Relaxed structures from a DFT study of gaseous C2F5; name: pentafluoroethyl radical

They can include metastable forms and fragments. An ion may have rearranged or come apart. Learned potentials proposed many of the starting structures.

The neutral form of the molecule with SMILES F[C](F)C(F)(F)F (2 C and 5 F atoms, doublet), relaxed in ωB97X-D3(BJ):
7
pbc="F F F"
F 1.201 -0.956 -1.04
C 0.906 -0.191 -0.007
F 1.609 0.925 -0.002
C -0.587 0.01 0.212
F -1.15 0.674 -0.81
F -0.79 0.712 1.327
F -1.19 -1.174 0.32

The cation of the molecule with SMILES F[C](F)C(F)(F)F (2 C and 5 F atoms, charge +1, singlet), relaxed in ωB97X-D3(BJ):
7
pbc="F F F"
F 1.253 -0.904 -1.023
C 0.854 -0.041 -0.232
F 1.681 0.781 0.176
C -0.677 0.026 0.205
F -1.287 0.606 -0.805
F -0.744 0.738 1.296
F -1.081 -1.205 0.383

The anion of the molecule with SMILES F[C](F)C(F)(F)F (2 C and 5 F atoms, charge -1, singlet), relaxed in ωB97X-D3(BJ):
7
pbc="F F F"
F 1.102 -0.906 -1.147
C 0.993 -0.29 0.141
F 1.518 1.018 -0.113
C -0.506 -0.018 0.236
F -1.097 0.669 -0.795
F -0.802 0.702 1.348
F -1.208 -1.176 0.33

The neutral form of the molecule with SMILES F[C]C(F)(F)F (2 C and 4 F atoms, singlet), relaxed in ωB97X-D3(BJ):
6
pbc="F F F"
F 1.876 -0.131 -0.196
C 0.9 -0.739 0.392
C -0.394 0.056 0.01
F -1.293 -0.815 -0.451
F -0.851 0.606 1.143
F -0.237 1.023 -0.898

The cation of the molecule with SMILES F[C]C(F)(F)F (2 C and 4 F atoms, charge +1, doublet), relaxed in ωB97X-D3(BJ):
6
pbc="F F F"
F 1.928 -0.164 -0.496
C 1.041 -0.549 0.227
C -0.511 0.084 0.104
F -0.978 -0.527 -0.951
F -1.137 -0.206 1.191
F -0.343 1.362 -0.075

The anion of the molecule with SMILES F[C]C(F)(F)F (2 C and 4 F atoms, charge -1, doublet), relaxed in ωB97X-D3(BJ):
6
pbc="F F F"
F 1.915 0.019 0.221
C 0.854 -0.914 0.002
C -0.345 -0.022 -0.042
F -1.48 -0.742 -0.251
F -0.597 0.714 1.105
F -0.347 0.945 -1.035
